Relaxed surfaces of Ta2V3Ge (P63/mmc)

Miller indices refer to the conventional cell with roughly a = 5.0 Å, c = 8.4 Å. A slab's termination, or an adsorbate's site, needn't be the most stable one. Unless it was free, the lattice is the bulk crystal's, which may come from another functional.

A (11-20) slab (8 Ge, 16 Ta and 24 V atoms), relaxed in RPBE:
48
Lattice="8.4511 0 0 0 8.7169 0 0 0 24.8699" pbc="T T F"
V 2.113 3.786 7.612
V 6.338 4.931 7.612
V 2.113 1.56 8.559
V 6.338 7.157 8.559
Ge 0 0 8.656
Ge 4.226 0 8.656
Ta 4.704 2.922 8.835
Ta 7.973 2.922 8.835
Ta 0.479 5.795 8.835
Ta 3.747 5.795 8.835
V 6.338 0.717 9.858
V 2.113 3.603 9.877
V 6.338 5.113 9.877
V 2.113 8 9.858
Ta 0.552 1.424 11.157
Ta 3.674 1.424 11.157
V 6.338 2.835 11.159
Ge 0 4.358 11.249
Ge 4.226 4.358 11.249
V 2.113 5.881 11.159
Ta 4.777 7.292 11.157
Ta 7.9 7.292 11.157
V 6.338 0.769 12.35
V 2.113 7.948 12.35
V 2.113 3.59 12.52
V 6.338 5.127 12.52
Ge 0 0 13.621
Ge 4.226 0 13.621
V 2.113 1.523 13.711
Ta 4.777 2.934 13.713
Ta 7.9 2.934 13.713
Ta 0.552 5.783 13.713
Ta 3.674 5.783 13.713
V 6.338 7.194 13.711
V 6.338 0.755 14.993
V 2.113 3.641 15.012
V 6.338 5.076 15.012
V 2.113 7.962 14.993
Ta 0.479 1.437 16.035
Ta 3.747 1.437 16.035
Ta 4.704 7.28 16.035
Ta 7.973 7.28 16.035
Ge 0 4.358 16.213
Ge 4.226 4.358 16.213
V 6.338 2.799 16.311
V 2.113 5.918 16.311
V 6.338 0.573 17.258
V 2.113 8.144 17.258

A (11-20) slab with CO added as an adsorbate (1 C, 8 Ge, 1 O, 16 Ta and 24 V atoms), relaxed in RPBE with the first 26 atoms held:
50
Lattice="8.4511 0 0 0 8.7169 0 0 0 24.8699" pbc="T T F"
V 2.113 3.786 6.362
V 6.338 4.931 6.362
V 2.113 1.56 7.309
V 6.338 7.157 7.309
Ge 0 0 7.406
Ge 4.226 0 7.406
Ta 4.704 2.922 7.585
Ta 7.973 2.922 7.585
Ta 0.479 5.795 7.585
Ta 3.747 5.795 7.585
V 6.338 0.717 8.608
V 2.113 3.603 8.627
V 6.338 5.113 8.627
V 2.113 8 8.608
Ta 0.552 1.424 9.907
Ta 3.674 1.424 9.907
V 6.338 2.835 9.909
V 2.113 5.881 9.909
Ta 4.777 7.292 9.907
Ta 7.9 7.292 9.907
Ge 0 4.358 9.999
Ge 4.226 4.358 9.999
V 6.338 0.769 11.1
V 2.113 7.948 11.1
V 2.113 3.59 11.27
V 6.338 5.127 11.27
Ge 4.227 0.001 12.408
Ge 0.004 8.712 12.376
V 2.112 1.52 12.479
Ta 4.789 2.925 12.462
Ta 7.905 2.918 12.457
Ta 0.542 5.797 12.459
Ta 3.667 5.793 12.463
V 6.341 7.202 12.465
V 6.355 0.781 13.749
V 2.091 3.617 13.747
V 6.333 5.101 13.739
V 2.104 7.96 13.787
Ta 0.437 1.411 14.798
Ta 3.741 1.453 14.83
Ta 4.706 7.287 14.841
Ta 7.958 7.303 14.791
Ge 4.214 4.364 14.922
V 6.318 2.832 15.012
Ge 8.428 4.348 14.966
V 2.083 5.862 14.995
V 2.291 8.159 16.122
V 6.128 0.523 16.182
C 4.17 8.699 16.583
O 4.947 0.311 17.645
